Relaxed structures: ZrFe5B2

In ZrFe5B2, the spins of the Fe atoms were started parallel, alternating in sign from one plane of Fe to the next, or absent. Indices refer to the conventional cell of the ordered crystal (Immm). The atoms, the lattice and the sizes of the moments relaxed in each state.

ZrFe5B2 (Immm), spins ferromagnetic, relaxed in r2SCAN (our DFT code):
{"group": "Immm", "cell": {"a": 3.207, "b": 6.585, "c": 8.474}, "sites": [["B", "4j", 0, 0.5, 0.2598], ["Fe", "2d", 0, 0.5, 0], ["Fe", "8l", 0, 0.1862, 0.3405], ["Zr", "2a", 0, 0, 0]]}

ZrFe5B2 (Immm), spins ferromagnetic, relaxed in PBEsol (VASP):
{"group": "Immm", "cell": {"a": 3.169, "b": 6.454, "c": 8.336}, "sites": [["B", "4j", 0, 0.5, 0.256], ["Fe", "2d", 0, 0.5, 0], ["Fe", "8l", 0, 0.1877, 0.3421], ["Zr", "2a", 0, 0, 0]]}

ZrFe5B2 (Immm), spins ferromagnetic, relaxed in LDA (our DFT code):
{"group": "Immm", "cell": {"a": 3.139, "b": 6.364, "c": 8.247}, "sites": [["B", "4j", 0, 0.5, 0.2539], ["Fe", "2d", 0, 0.5, 0], ["Fe", "8l", 0, 0.1882, 0.3427], ["Zr", "2a", 0, 0, 0]]}

ZrFe5B2 (Immm), no spin, relaxed in r2SCAN (our DFT code):
{"group": "Immm", "cell": {"a": 3.279, "b": 6.239, "c": 8.102}, "sites": [["B", "4j", 0, 0.5, 0.2489], ["Fe", "2d", 0, 0.5, 0], ["Fe", "8l", 0, 0.1862, 0.347], ["Zr", "2a", 0, 0, 0]]}

ZrFe5B2 (Immm), no spin, relaxed in PBEsol (VASP):
{"group": "Immm", "cell": {"a": 3.29, "b": 6.205, "c": 8.036}, "sites": [["B", "4j", 0, 0.5, 0.2504], ["Fe", "2d", 0, 0.5, 0], ["Fe", "8l", 0, 0.1864, 0.3471], ["Zr", "2a", 0, 0, 0]]}

ZrFe5B2 (Immm), no spin, relaxed in LDA (our DFT code):
{"group": "Immm", "cell": {"a": 3.266, "b": 6.145, "c": 7.969}, "sites": [["B", "4j", 0, 0.5, 0.2499], ["Fe", "2d", 0, 0.5, 0], ["Fe", "8l", 0, 0.1865, 0.3473], ["Zr", "2a", 0, 0, 0]]}
